Relaxed point defects in AlIn4As4Sb (I-4)

Each is one defect in a periodic cell, named by the atoms that it adds and removes. Nearby atoms may have rearranged, and its site needn't be the most stable one. Unless it was free, the lattice is the bulk crystal's, which may come from another functional.

In in place of one As atom (Al5As19In21Sb5, charge +1, atomic moments summing to 0.5 μB), relaxed in r2SCAN:
50
Lattice="0 9.6425 0 -9.6425 0 0 -4.8213 4.8213 15.2633" pbc="T T T"
In -7.286 3.843 0.079
In -2.043 5.762 0.082
In -8.705 1.801 1.269
As -0.973 7.778 1.424
Sb -4.826 9.683 1.481
As -3.019 3.864 1.617
As -6.55 5.814 1.626
In -8.621 6.87 2.918
In -1.115 2.656 3.048
Al -4.777 4.86 3.058
In -2.814 8.621 3.147
In -6.68 1.114 3.28
Sb -9.632 4.797 4.51
As -3.882 6.634 4.505
As -5.669 3.117 4.57
As -7.826 8.764 4.607
As -1.857 10.481 4.751
In -5.84 7.592 5.999
In -3.798 2.039 6.089
Al -9.612 9.622 6.106
In -7.629 3.841 6.214
In -2.005 5.824 6.188
As -10.49 7.805 7.524
As -8.709 11.443 7.514
Sb -4.803 9.604 7.623
As -2.975 3.918 7.729
As -6.609 5.736 7.728
In -10.637 12.392 9.045
In -8.587 6.852 9.087
Al -4.798 4.811 9.156
In -12.379 8.592 9.217
In -6.824 10.663 9.208
As -3.882 6.624 10.574
As -5.689 12.625 10.581
Sb -9.657 4.802 10.65
As -7.766 8.748 10.737
As -11.419 10.524 10.741
In -5.781 7.634 12.093
Al -9.568 9.658 12.136
In -13.427 11.593 12.114
In -7.611 13.402 12.215
In -11.685 5.812 12.29
As -10.452 7.836 13.514
As -8.693 11.433 13.619
As -6.681 5.721 13.705
Sb -4.737 9.561 13.837
As -12.663 13.516 13.814
In -8.601 6.864 15.116
In -10.617 12.44 15.132
Al -5.007 14.282 15.103

In in place of one As atom (Al5As19In21Sb5, charge -1, atomic moments summing to 0.5 μB), relaxed in r2SCAN:
50
Lattice="0 9.6425 0 -9.6425 0 0 -4.8213 4.8213 15.2633" pbc="T T T"
In -7.405 3.792 0.08
In -2.029 5.761 0.083
In -8.727 1.75 1.301
As -0.934 7.787 1.39
As -3.026 3.876 1.629
As -6.575 5.789 1.608
Sb -4.865 9.693 1.559
In -8.61 6.887 2.928
In -1.035 2.707 3.014
Al -4.796 4.86 3.051
In -2.777 8.65 3.104
In -6.881 1.167 3.257
Sb -9.626 4.826 4.547
As -3.861 6.645 4.482
As -5.634 3.078 4.562
As -7.785 8.724 4.667
As -1.819 10.51 4.732
In -5.82 7.565 6.003
In -3.767 2.036 6.072
Al -9.605 9.609 6.094
In -7.583 3.837 6.186
In -1.997 5.837 6.186
As -10.508 7.82 7.543
As -8.705 11.446 7.497
Sb -4.793 9.605 7.621
As -2.974 3.922 7.733
As -6.595 5.725 7.745
In -10.634 12.396 9.034
In -8.59 6.854 9.077
Al -4.791 4.812 9.164
In -12.392 8.59 9.234
In -6.833 10.651 9.195
Sb -9.656 4.801 10.642
As -3.887 6.617 10.597
As -5.711 12.632 10.552
As -7.771 8.74 10.745
As -11.41 10.519 10.732
In -5.802 7.611 12.134
In -13.436 11.609 12.063
Al -9.581 9.643 12.152
In -7.624 13.399 12.222
In -11.667 5.816 12.307
As -10.458 7.84 13.548
As -8.707 11.429 13.63
As -6.692 5.683 13.722
Sb -4.74 9.613 13.768
As -12.645 13.474 13.756
Al -4.912 14.341 15.097
In -8.614 6.834 15.16
In -10.619 12.461 15.165

Al in place of one As atom (Al6As19In20Sb5, charge +4), loosely relaxed in r2SCAN:
50
Lattice="0 9.6425 0 -9.6425 0 0 -4.8213 4.8213 15.2633" pbc="T T T"
Al -7.058 1.061 0.137
In -2.064 5.837 0.076
In -7.652 3.731 0.167
Sb -4.875 9.597 1.445
As -0.984 7.861 1.453
As -3.087 3.935 1.59
As -6.709 5.664 1.661
In -8.668 6.897 2.931
Al -4.847 4.858 3.06
In -2.774 8.603 3.246
In -1.356 2.978 3.27
In -6.543 10.583 3.496
As -3.946 6.639 4.503
As -5.699 3.111 4.571
Sb -9.594 4.891 4.619
As -7.879 8.712 4.672
As -1.838 10.541 4.721
In -3.815 2.057 6.124
In -5.863 7.594 6.054
Al -9.629 9.67 6.144
In -2.055 5.866 6.22
In -7.619 3.808 6.279
As -10.538 7.847 7.527
Sb -4.847 9.637 7.648
As -8.729 11.456 7.563
As -2.999 3.946 7.748
As -6.638 5.738 7.746
In -8.625 6.882 9.054
In -10.654 12.439 9.057
Al -4.823 4.835 9.161
In -12.409 8.642 9.209
In -6.859 10.686 9.269
As -3.937 6.677 10.545
As -5.715 12.677 10.617
Sb -9.603 4.817 10.651
As -11.407 10.542 10.747
As -7.837 8.742 10.753
In -5.817 7.696 12.049
In -3.812 11.547 12.017
In -11.665 5.889 12.115
Al -9.612 9.648 12.176
In -7.6 13.461 12.284
As -10.564 7.812 13.634
As -8.709 11.442 13.612
As -6.627 5.815 13.752
Sb -4.808 9.628 13.809
As -12.6 13.599 13.863
Al -5.023 14.23 15.037
In -8.588 6.881 15.128
In -10.662 12.209 15.16

Al in place of one As atom (Al6As19In20Sb5, charge +3, atomic moments summing to 0.4 μB), relaxed in r2SCAN:
50
Lattice="0 9.6425 0 -9.6425 0 0 -4.8213 4.8213 15.2633" pbc="T T T"
In -2.063 5.787 0.038
In -7.474 3.721 0.07
Al -7.542 1.026 0.623
Sb -4.931 9.66 1.406
As -1.06 7.785 1.463
As -3.102 3.904 1.56
As -6.681 5.705 1.605
In -8.68 6.872 2.889
Al -4.854 4.859 3.025
In -1.354 2.943 3.224
In -2.871 8.605 3.205
In -6.584 10.563 3.531
As -3.954 6.613 4.503
As -5.696 3.103 4.554
Sb -9.585 4.857 4.585
As -7.882 8.66 4.681
As -1.834 10.508 4.686
In -3.785 2.062 6.093
In -5.856 7.563 6.067
Al -9.632 9.652 6.137
In -2.034 5.864 6.194
In -7.611 3.801 6.268
As -10.534 7.839 7.535
As -8.722 11.445 7.549
Sb -4.818 9.636 7.617
As -2.984 3.952 7.727
As -6.64 5.722 7.762
In -8.622 6.881 9.082
In -10.638 12.453 9.051
Al -4.802 4.835 9.164
In -12.408 8.639 9.227
In -6.817 10.692 9.242
As -3.907 6.661 10.564
As -5.693 12.677 10.608
Sb -9.61 4.821 10.677
As -7.778 8.757 10.732
As -11.42 10.576 10.73
In -5.786 7.684 12.081
Al -9.57 9.706 12.109
In -13.437 11.605 12.076
In -11.654 5.896 12.206
In -7.559 13.491 12.288
As -10.479 7.895 13.507
As -8.687 11.473 13.59
As -6.59 5.804 13.8
Sb -4.747 9.615 13.818
As -12.637 13.622 13.857
In -8.63 6.884 15.059
In -10.666 12.285 15.105
Al -5.005 14.256 15.198

Sb in place of one In atom (Al5As20In19Sb6, charge -2), relaxed in r2SCAN:
50
Lattice="0 9.6425 0 -9.6425 0 0 -4.8213 4.8213 15.2633" pbc="T T T"
In -7.586 3.842 0.054
In -2.085 5.829 0.089
As -8.79 1.868 1.373
As -0.921 7.855 1.376
Sb -4.874 9.634 1.544
As -3.089 3.907 1.608
As -6.674 5.745 1.656
In -1.058 2.841 2.967
In -8.67 6.934 3.016
In -6.931 1.122 3.106
Al -4.864 4.864 3.12
In -2.741 8.685 3.112
As -3.53 6.493 4.336
As -5.736 3.023 4.522
Sb -9.581 4.815 4.611
As -7.972 8.906 4.606
As -1.87 10.618 4.68
Sb -6.017 6.97 5.409
In -3.907 1.929 6.106
Al -9.716 9.688 6.093
In -7.616 3.708 6.257
In -11.578 5.785 6.296
Sb -4.985 9.301 7.349
As -10.551 7.877 7.567
As -8.746 11.378 7.605
As -3.025 3.851 7.75
As -6.613 5.628 7.772
In -8.579 6.905 9.04
In -10.658 12.396 9.102
Al -4.791 4.796 9.208
In -2.921 8.714 9.153
In -6.695 10.57 9.161
As -3.912 6.654 10.585
As -5.721 12.619 10.582
Sb -9.634 4.846 10.651
As -7.811 8.751 10.777
As -11.478 10.527 10.786
In -5.851 7.586 12.124
In -13.457 11.676 12.13
Al -9.647 9.621 12.186
In -11.678 5.842 12.269
In -7.603 13.421 12.263
As -10.536 7.819 13.626
As -8.767 11.437 13.619
Sb -4.851 9.644 13.736
As -6.643 5.704 13.809
As -12.643 13.561 13.814
Al -4.818 4.832 15.233
In -8.618 6.826 15.183
In -10.679 12.395 15.186

Sb in place of one In atom (Al5As20In19Sb6, charge -4), loosely relaxed in r2SCAN:
50
Lattice="0 9.6425 0 -9.6425 0 0 -4.8213 4.8213 15.2633" pbc="T T T"
In -5.881 7.558 0.003
In -7.611 3.826 0.119
In -2.113 5.876 0.34
As -8.765 1.855 1.465
As -0.924 8.021 1.457
As -3.167 3.738 1.551
Sb -4.942 9.657 1.558
As -6.763 5.748 1.72
In -1.099 2.845 3.003
In -8.733 6.998 3.128
Al -4.924 4.945 3.192
In -3.002 8.66 3.316
In -6.977 10.661 3.257
As -2.799 6.055 3.392
As -5.732 3.018 4.541
Sb -9.682 4.852 4.735
As -1.871 10.603 4.736
As -7.752 8.746 4.869
Sb -4.874 7.027 5.278
Al -9.655 9.702 6.1
In -3.897 1.968 6.159
In -2.327 5.981 6.203
In -7.54 3.898 6.262
Sb -5.027 9.413 7.494
As -6.525 5.929 7.637
As -10.596 7.903 7.568
As -8.738 11.511 7.585
As -3.066 3.913 7.784
In -8.586 6.902 8.994
In -10.688 12.436 9.09
Al -4.902 4.872 9.163
In -2.903 8.749 9.18
In -6.806 10.664 9.224
As -3.933 6.688 10.595
As -5.752 12.678 10.614
Sb -9.62 4.861 10.667
As -7.887 8.771 10.796
As -11.486 10.572 10.828
In -5.869 7.66 12.126
In -11.687 5.872 12.248
In -3.845 11.704 12.17
Al -9.672 9.644 12.258
In -7.635 13.401 12.314
As -10.563 7.816 13.664
As -8.752 11.431 13.729
As -6.571 5.679 13.761
Sb -4.899 9.689 13.829
As -12.599 13.586 13.812
In -8.583 6.703 15.097
Al -14.384 4.849 15.25

Sb in place of one In atom (Al5As20In19Sb6, charge -1, atomic moments summing to 0.5 μB), relaxed in r2SCAN:
50
Lattice="0 9.6425 0 -9.6425 0 0 -4.8213 4.8213 15.2633" pbc="T T T"
In -7.593 3.853 0.083
In -2.076 5.834 0.065
As -8.776 1.855 1.373
As -0.931 7.853 1.372
As -3.035 3.894 1.58
Sb -4.86 9.652 1.552
As -6.644 5.763 1.657
In -1.03 2.826 2.965
In -8.671 6.948 2.984
In -6.913 1.143 3.105
Al -4.8 4.84 3.061
In -2.746 8.673 3.117
As -3.619 6.534 4.389
As -5.724 3.056 4.511
Sb -9.571 4.819 4.593
As -7.954 8.913 4.602
As -1.857 10.607 4.669
Sb -6.075 7 5.512
In -3.897 1.934 6.064
Al -9.715 9.685 6.093
In -7.602 3.74 6.265
In -11.585 5.759 6.264
Sb -4.971 9.349 7.391
As -10.554 7.849 7.543
As -8.761 11.404 7.587
As -3.032 3.841 7.734
As -6.631 5.635 7.844
In -8.624 6.897 9.077
In -2.895 8.657 9.147
In -10.675 12.398 9.099
Al -4.781 4.776 9.219
In -6.767 10.569 9.157
As -3.898 6.631 10.592
As -5.714 12.586 10.57
Sb -9.65 4.827 10.67
As -7.817 8.743 10.786
As -11.489 10.509 10.76
In -5.839 7.581 12.116
In -13.447 11.665 12.127
Al -9.659 9.63 12.187
In -7.599 13.411 12.248
In -11.675 5.849 12.297
As -10.547 7.838 13.648
As -8.77 11.448 13.618
Sb -4.839 9.639 13.736
As -6.641 5.697 13.793
As -12.649 13.554 13.812
Al -4.82 4.83 15.225
In -8.622 6.822 15.163
In -10.671 12.423 15.185

Sb in place of one In atom (Al5As20In19Sb6, charge -3, atomic moments summing to 0.5 μB), loosely relaxed in r2SCAN:
50
Lattice="0 9.6425 0 -9.6425 0 0 -4.8213 4.8213 15.2633" pbc="T T T"
In -7.624 3.832 0.131
In -2.095 5.871 0.268
As -0.854 7.963 1.393
As -8.773 1.857 1.467
As -3.126 3.795 1.557
Sb -4.966 9.696 1.569
As -6.761 5.771 1.707
In -1.075 2.876 3.007
Al -4.887 4.918 3.076
In -8.712 6.995 3.147
In -2.806 8.769 3.071
In -6.996 1.053 3.284
As -2.914 6.226 3.518
As -5.734 3.068 4.525
Sb -9.698 4.871 4.738
As -1.871 10.62 4.705
As -7.754 8.755 4.869
Sb -4.982 6.839 5.607
In -3.901 1.979 6.116
Al -9.665 9.699 6.073
In -7.58 3.868 6.254
In -2.299 5.969 6.263
Sb -4.997 9.407 7.462
As -10.589 7.912 7.56
As -8.754 11.49 7.571
As -6.571 5.819 7.738
As -3.048 3.865 7.788
In -8.618 6.922 9.018
In -10.68 12.407 9.106
Al -4.859 4.816 9.194
In -12.534 8.728 9.179
In -6.829 10.634 9.194
As -3.926 6.669 10.59
As -5.753 12.632 10.609
Sb -9.626 4.852 10.657
As -7.876 8.768 10.801
As -11.487 10.552 10.83
In -5.864 7.636 12.12
In -13.48 11.694 12.167
In -11.674 5.877 12.252
Al -9.67 9.649 12.258
In -7.632 13.407 12.299
As -10.571 7.835 13.672
As -8.764 11.451 13.719
As -6.612 5.695 13.779
Sb -4.885 9.668 13.804
As -12.612 13.594 13.802
In -8.616 6.751 15.126
Al -14.401 4.876 15.224
In -10.707 12.412 15.258

Sb in place of one Al atom (Al4As20In20Sb6, charge -2), loosely relaxed in r2SCAN:
50
Lattice="0 9.6425 0 -9.6425 0 0 -4.8213 4.8213 15.2633" pbc="T T T"
In -7.512 3.911 0.176
In -1.91 5.821 0.205
As -0.919 7.95 1.39
As -8.66 1.964 1.539
Sb -4.816 9.6 1.555
As -3.033 3.899 1.654
As -6.638 5.805 1.756
In -1.057 2.75 3.013
In -8.764 6.914 2.977
Al -4.836 4.799 3.106
In -2.764 8.504 3.158
In -6.842 10.642 3.174
As -5.733 2.993 4.528
Sb -9.663 4.81 4.588
As -3.963 6.597 4.556
As -7.862 8.74 4.7
As -1.851 10.503 4.682
In -3.81 2.028 6.044
In -5.884 7.603 6.048
Al -9.665 9.667 6.121
In -7.629 3.799 6.201
In -2.068 5.795 6.209
As -10.519 7.79 7.478
Sb -4.836 9.64 7.642
As -8.789 11.485 7.569
As -6.622 5.699 7.718
As -3.013 3.876 7.762
In -8.655 6.749 9.067
Al -4.836 4.789 9.167
In -12.367 8.587 9.168
In -6.882 10.7 9.234
In -10.66 12.466 9.201
As -4.03 6.692 10.503
As -5.792 12.673 10.634
As -7.95 8.78 10.67
Sb -9.885 4.976 10.811
As -11.502 10.472 10.754
In -6.011 7.639 12.014
In -3.904 11.534 12.133
Al -9.655 9.689 12.226
In -7.78 13.458 12.257
In -12.151 6.141 12.604
As -11.791 13.133 13.127
As -6.748 5.768 13.704
As -10.502 7.918 13.71
As -8.554 11.357 13.686
Sb -4.823 9.495 13.778
Sb -13.865 5.104 14.66
In -8.633 6.834 15.209
In -10.525 12.288 15.206

Sb in place of one Al atom (Al4As20In20Sb6, charge -4), loosely relaxed in r2SCAN:
50
Lattice="0 9.6425 0 -9.6425 0 0 -4.8213 4.8213 15.2633" pbc="T T T"
In -7.703 3.647 0.06
In -2.05 5.819 0.139
Sb -9.148 0.955 0.628
As -0.901 7.864 1.35
As -6.609 5.77 1.472
Sb -4.776 9.622 1.5
As -3.073 3.848 1.586
As -8.12 3.092 2.642
In -1.057 2.445 2.685
In -8.764 6.62 2.875
In -7.124 10.342 2.853
Al -4.911 4.746 3.012
In -2.752 8.475 3.104
As -5.681 2.854 4.43
As -3.973 6.551 4.485
Sb -9.898 4.688 4.607
As -7.942 8.548 4.626
As -1.833 10.457 4.662
In -3.7 2.205 5.986
In -7.607 3.813 6.018
In -5.863 7.623 5.966
Al -9.639 9.627 6.061
In -2.045 5.951 6.256
Sb -4.779 9.688 7.539
As -8.703 11.447 7.473
As -10.568 7.914 7.603
As -6.624 5.707 7.664
As -2.953 3.971 7.801
In -8.625 6.817 9.029
Al -4.846 4.799 9.148
In -10.618 12.367 9.051
In -6.841 10.621 9.183
In -12.499 8.611 9.267
Sb -9.642 4.781 10.644
As -3.965 6.602 10.597
As -5.742 12.615 10.553
As -7.838 8.705 10.718
As -11.474 10.52 10.753
In -13.416 11.703 12.144
In -5.932 7.516 12.166
Al -9.655 9.59 12.171
In -11.709 5.734 12.281
In -7.6 13.436 12.292
As -10.595 7.788 13.573
As -8.714 11.382 13.593
Sb -4.878 9.613 13.684
As -6.592 5.64 13.872
As -12.729 13.57 13.86
In -8.636 6.825 15.075
In -10.638 12.477 15.069

Sb in place of one Al atom (Al4As20In20Sb6, charge -1, atomic moments summing to 0.5 μB), relaxed in r2SCAN:
50
Lattice="0 9.6425 0 -9.6425 0 0 -4.8213 4.8213 15.2633" pbc="T T T"
In -7.552 3.923 0.172
In -1.926 5.865 0.186
As -0.847 8.016 1.28
As -3.024 3.92 1.639
Sb -4.818 9.634 1.559
As -8.624 2.053 1.702
As -6.585 5.806 1.718
In -8.713 6.945 2.893
In -1.087 2.811 3.073
Al -4.808 4.811 3.106
In -2.703 8.56 3.077
In -6.805 10.628 3.255
As -5.694 3.009 4.549
As -3.905 6.637 4.501
Sb -9.641 4.886 4.574
As -7.851 8.705 4.709
As -1.834 10.507 4.687
In -5.843 7.577 6.021
In -3.796 2.002 6.062
Al -9.654 9.65 6.118
In -7.62 3.817 6.175
In -2.047 5.832 6.199
As -10.561 7.823 7.53
As -8.764 11.479 7.524
As -3.018 3.895 7.728
As -6.625 5.703 7.728
Sb -4.833 9.606 7.659
In -8.641 6.824 9.039
In -10.684 12.418 9.093
Al -4.829 4.782 9.164
In -6.889 10.683 9.209
In -12.424 8.553 9.255
As -3.964 6.588 10.603
As -5.744 12.626 10.604
Sb -9.716 4.843 10.679
As -7.912 8.763 10.688
As -11.459 10.49 10.747
In -5.984 7.576 12.03
In -3.861 11.476 12.092
Al -9.67 9.598 12.214
In -7.709 13.353 12.244
In -11.793 5.796 12.389
As -6.927 5.766 13.675
As -10.615 7.838 13.663
As -8.624 11.32 13.654
As -12.412 13.219 13.7
Sb -4.862 9.484 13.767
Sb -14.058 5.5 14.709
In -8.729 6.9 15.219
In -10.476 12.328 15.207

Sb in place of one Al atom (Al4As20In20Sb6, charge -3, atomic moments summing to 0.5 μB), loosely relaxed in r2SCAN:
50
Lattice="0 9.6425 0 -9.6425 0 0 -4.8213 4.8213 15.2633" pbc="T T T"
In -7.57 3.837 0.212
In -1.916 5.821 0.241
As -8.771 1.836 1.439
As -0.931 7.979 1.383
Sb -4.878 9.654 1.524
As -3.086 3.911 1.667
As -6.69 5.783 1.754
In -1.054 2.775 2.972
In -8.793 6.945 2.981
In -6.924 1.055 3.128
Al -4.864 4.825 3.114
In -2.81 8.577 3.117
As -5.759 3.007 4.53
As -3.97 6.64 4.537
Sb -9.688 4.826 4.586
As -7.883 8.78 4.696
As -1.879 10.544 4.684
In -5.901 7.632 6.026
In -3.833 2.043 6.053
Al -9.697 9.688 6.114
In -7.65 3.818 6.208
In -2.084 5.813 6.198
As -10.54 7.806 7.471
As -8.801 11.491 7.582
As -6.636 5.731 7.716
Sb -4.86 9.65 7.656
As -3.032 3.906 7.768
In -8.646 6.828 9.065
Al -4.853 4.814 9.177
In -12.391 8.563 9.174
In -10.679 12.477 9.21
In -6.898 10.699 9.271
As -4.038 6.681 10.543
As -5.814 12.701 10.64
As -7.912 8.772 10.743
As -11.52 10.464 10.731
Sb -9.798 4.988 10.789
In -6.005 7.567 12.141
In -3.941 11.547 12.139
Al -9.668 9.732 12.236
In -7.708 13.543 12.364
In -12.013 6.037 12.522
As -11.573 12.914 12.97
As -10.571 7.971 13.691
As -8.507 11.371 13.689
Sb -4.83 9.523 13.802
As -6.615 5.724 13.91
Sb -13.508 4.747 14.551
In -8.658 6.883 15.126
In -10.512 12.259 15.231

Sb in place of one As atom (Al5As19In20Sb6, charge -2), loosely relaxed in r2SCAN:
50
Lattice="0 9.6425 0 -9.6425 0 0 -4.8213 4.8213 15.2633" pbc="T T T"
In -2.184 5.914 0.113
Sb -8.009 1.529 1.063
As -0.877 7.813 1.452
As -6.614 5.806 1.618
Sb -4.751 9.646 1.596
As -3.032 3.991 1.661
In -0.93 2.34 2.457
Al -4.831 4.874 3.037
In -8.645 6.774 3.009
In -2.698 8.642 3.188
In -6.693 10.559 3.427
Sb -9.701 4.563 4.364
As -3.898 6.645 4.509
As -5.648 3.073 4.562
As -1.722 10.573 4.704
As -7.868 8.613 4.777
In -3.695 2.053 6.037
In -7.652 3.829 6.137
In -1.951 5.743 6.075
In -5.812 7.561 6.075
Al -9.649 9.618 6.173
As -10.526 7.75 7.497
Sb -4.795 9.658 7.616
As -8.692 11.445 7.553
As -2.962 3.933 7.74
As -6.639 5.691 7.742
In -8.621 6.85 9.08
In -10.624 12.418 9.065
Al -4.806 4.817 9.153
In -12.403 8.557 9.185
In -6.816 10.67 9.251
As -3.918 6.626 10.596
As -5.705 12.67 10.591
Sb -9.642 4.823 10.708
As -11.41 10.493 10.699
As -7.776 8.723 10.753
In -13.386 11.642 12.041
Al -9.576 9.662 12.142
In -5.829 7.578 12.177
In -11.682 5.856 12.322
In -7.565 13.493 12.312
As -10.57 7.938 13.559
As -8.784 11.509 13.586
Sb -4.945 9.747 13.713
As -12.688 13.513 13.751
As -6.728 5.776 13.908
In -12.433 8.851 15.234
In -10.679 12.518 15.179
Al -4.895 14.387 15.19
In -8.771 6.981 15.256

As in place of one In atom (Al5As21In19Sb5, charge -2), loosely relaxed in r2SCAN:
50
Lattice="0 9.6425 0 -9.6425 0 0 -4.8213 4.8213 15.2633" pbc="T T T"
Al -9.64 0.026 0.006
In -7.586 3.858 0.093
In -2.066 5.86 0.113
As -8.775 1.872 1.414
As -0.913 7.868 1.438
As -3.07 3.937 1.634
Sb -4.851 9.657 1.563
As -6.653 5.77 1.671
In -1.055 2.842 2.993
In -8.621 6.955 3.061
In -6.921 1.09 3.151
Al -4.866 4.87 3.154
In -2.765 8.668 3.179
As -5.724 3.012 4.532
As -3.697 6.543 4.47
Sb -9.588 4.835 4.619
As -7.865 8.855 4.693
As -1.855 10.62 4.709
As -6.008 6.972 5.494
Al -9.674 9.692 6.094
In -3.903 11.569 6.148
In -7.601 3.737 6.251
In -11.589 5.812 6.295
Sb -5.009 9.27 7.334
As -10.54 7.895 7.573
As -8.729 11.407 7.611
As -6.553 5.69 7.686
As -3.001 3.869 7.764
In -8.525 6.94 9.004
In -2.921 8.758 9.141
In -10.632 12.423 9.119
Al -4.772 4.843 9.193
In -6.665 10.608 9.156
Sb -9.602 4.892 10.64
As -3.892 6.689 10.59
As -5.707 12.668 10.585
As -7.791 8.782 10.778
As -11.467 10.555 10.799
In -5.836 7.613 12.132
In -13.442 11.717 12.14
Al -9.631 9.647 12.197
In -11.656 5.876 12.271
In -7.594 13.459 12.27
As -8.745 11.468 13.632
As -10.53 7.853 13.654
As -6.629 5.733 13.83
Sb -4.832 9.674 13.751
As -12.632 13.597 13.833
In -8.609 6.857 15.205
In -10.66 12.427 15.198

As in place of one In atom (Al5As21In19Sb5, charge -4), loosely relaxed in r2SCAN:
50
Lattice="0 9.6425 0 -9.6425 0 0 -4.8213 4.8213 15.2633" pbc="T T T"
In -5.855 7.574 0.035
In -7.581 3.837 0.174
In -2.084 5.876 0.26
As -0.813 7.971 1.357
As -8.774 1.852 1.474
Sb -4.956 9.734 1.544
As -3.158 3.903 1.676
As -6.718 5.766 1.779
In -1.066 2.91 3.015
In -2.733 8.893 3.004
In -8.719 6.981 3.159
In -7.012 10.622 3.296
Al -4.938 5.023 3.389
As -2.905 6.416 3.553
As -5.765 2.968 4.539
As -1.857 10.665 4.727
Sb -9.687 4.861 4.768
As -7.719 8.692 4.9
As -4.851 6.521 5.437
Al -9.658 9.655 6.061
In -2.347 5.903 6.246
In -3.96 11.539 6.18
In -7.559 3.834 6.282
Sb -5.073 9.219 7.362
As -6.505 5.871 7.631
As -10.634 7.872 7.551
As -8.745 11.442 7.591
As -3.065 3.818 7.82
In -8.58 6.885 8.955
In -10.677 12.379 9.112
Al -4.892 4.824 9.176
In -2.955 8.734 9.152
In -6.732 10.594 9.157
Sb -9.622 4.85 10.645
As -3.929 6.657 10.601
As -5.758 12.635 10.62
As -7.876 8.755 10.773
As -11.503 10.529 10.834
In -5.871 7.637 12.117
Al -9.664 9.638 12.241
In -13.481 11.698 12.18
In -11.658 5.876 12.253
In -7.638 13.418 12.304
As -10.549 7.839 13.68
As -8.759 11.441 13.711
As -6.62 5.712 13.796
Sb -4.862 9.653 13.827
As -12.576 13.588 13.812
Al -14.378 4.89 15.197
In -8.572 6.853 15.191

As in place of one In atom (Al5As21In19Sb5, charge -6), loosely relaxed in r2SCAN:
50
Lattice="0 9.6425 0 -9.6425 0 0 -4.8213 4.8213 15.2633" pbc="T T T"
In -5.835 7.673 0
In -7.569 3.873 0.068
In -1.954 6.004 0.126
As -8.688 1.857 1.383
As -0.511 7.78 1.465
As -2.918 3.949 1.564
Sb -4.679 9.68 1.562
As -6.502 5.704 1.69
In -0.999 2.754 2.986
In -2.444 8.614 3.042
In -6.762 1.168 3.09
Al -4.65 4.808 3.111
In -7.754 6.536 3.915
As -3.755 6.727 4.346
As -5.65 3.019 4.589
Sb -9.694 4.735 4.74
As -7.962 9.081 4.692
As -2.063 10.671 4.671
As -5.868 6.115 5.909
Al -9.923 9.784 6.084
In -7.734 3.438 6.28
In -2.126 5.904 6.254
In -4.204 11.21 6.592
Sb -6.228 8.635 6.691
As -10.784 8.006 7.542
As -3.102 3.934 7.762
As -8.849 11.249 7.761
As -6.924 5.245 8.073
In -8.321 7.542 8.52
In -3.415 9.14 8.814
In -6.239 10.714 9.026
In -10.676 2.974 9.144
Al -4.803 4.833 9.312
Sb -9.478 5.148 10.484
As -3.915 6.834 10.475
As -7.719 8.964 10.743
As -11.474 10.613 10.737
As -5.645 12.713 10.803
In -11.638 5.897 12.097
In -5.865 7.619 12.053
Al -9.611 9.739 12.127
In -13.325 11.737 12.231
In -7.694 3.898 12.256
As -10.534 7.917 13.573
Sb -4.819 9.665 13.739
As -8.741 11.523 13.674
As -6.616 5.771 13.837
As -12.545 13.693 13.83
In -8.62 6.929 15.139
Al -14.424 4.829 15.255

As in place of one In atom (Al5As21In19Sb5, charge -1, atomic moments summing to 0.5 μB), relaxed in r2SCAN:
50
Lattice="0 9.6425 0 -9.6425 0 0 -4.8213 4.8213 15.2633" pbc="T T T"
In -7.585 3.864 0.111
In -2.048 5.862 0.089
As -8.759 1.858 1.4
As -0.911 7.864 1.428
As -3.012 3.928 1.614
Sb -4.84 9.669 1.565
As -6.628 5.779 1.672
In -1.013 2.827 2.984
In -8.622 6.967 3.027
In -6.903 1.119 3.138
Al -4.794 4.855 3.081
In -2.76 8.657 3.164
As -5.725 3.063 4.509
As -3.779 6.594 4.493
Sb -9.581 4.847 4.598
As -7.864 8.878 4.672
As -1.842 10.609 4.686
As -6.007 7.166 5.696
In -3.888 1.958 6.066
Al -9.672 9.701 6.093
In -1.973 5.8 6.248
In -7.58 3.81 6.253
Sb -4.965 9.364 7.405
As -10.536 7.868 7.543
As -8.736 11.453 7.575
As -3.023 3.863 7.739
As -6.575 5.714 7.787
In -8.595 6.902 9.062
In -10.662 12.416 9.097
Al -4.779 4.803 9.213
In -12.515 8.66 9.156
In -6.78 10.591 9.167
As -3.884 6.643 10.606
As -5.709 12.61 10.574
Sb -9.632 4.844 10.673
As -7.812 8.752 10.79
As -11.471 10.525 10.765
In -5.826 7.6 12.127
In -13.434 11.682 12.129
Al -9.644 9.646 12.203
In -11.657 5.863 12.314
In -7.587 13.434 12.264
As -8.748 11.464 13.637
As -10.536 7.858 13.67
Sb -4.821 9.657 13.75
As -6.629 5.72 13.816
As -12.643 13.566 13.828
In -8.608 6.856 15.191
In -10.656 12.442 15.199
Al -14.459 4.839 15.254

As in place of one In atom (Al5As21In19Sb5, charge -3, atomic moments summing to 0.5 μB), loosely relaxed in r2SCAN:
50
Lattice="0 9.6425 0 -9.6425 0 0 -4.8213 4.8213 15.2633" pbc="T T T"
In -5.861 7.585 0.008
In -7.589 3.829 0.171
In -2.082 5.843 0.216
As -0.869 7.937 1.385
As -8.784 1.85 1.475
Sb -4.95 9.718 1.552
As -3.173 3.901 1.656
As -6.743 5.789 1.752
In -1.083 2.91 3.002
In -2.764 8.851 3.052
In -8.721 6.997 3.157
Al -4.962 5.055 3.324
In -7.001 10.656 3.281
As -2.922 6.341 3.655
As -5.724 3.009 4.538
Sb -9.639 4.841 4.747
As -1.837 10.651 4.716
As -7.691 8.711 4.891
As -4.893 6.579 5.573
Al -9.634 9.666 6.053
In -3.918 11.553 6.15
In -7.543 3.816 6.282
In -2.236 5.917 6.266
Sb -5.046 9.257 7.345
As -10.607 7.903 7.555
As -8.762 11.457 7.581
As -6.529 5.821 7.682
As -3.071 3.848 7.784
In -8.593 6.894 8.98
In -6.78 10.592 9.139
In -10.683 12.412 9.106
Al -4.874 4.815 9.2
In -2.944 8.722 9.152
As -3.922 6.655 10.604
As -5.754 12.606 10.598
Sb -9.626 4.858 10.653
As -7.866 8.756 10.773
As -11.505 10.54 10.806
In -5.868 7.625 12.12
Al -9.674 9.642 12.228
In -13.477 11.693 12.171
In -11.667 5.877 12.273
In -7.634 13.406 12.288
As -10.554 7.842 13.681
As -8.766 11.442 13.695
As -6.627 5.699 13.792
Sb -4.851 9.646 13.809
As -12.602 13.583 13.819
Al -14.413 4.869 15.223
In -8.581 6.837 15.182
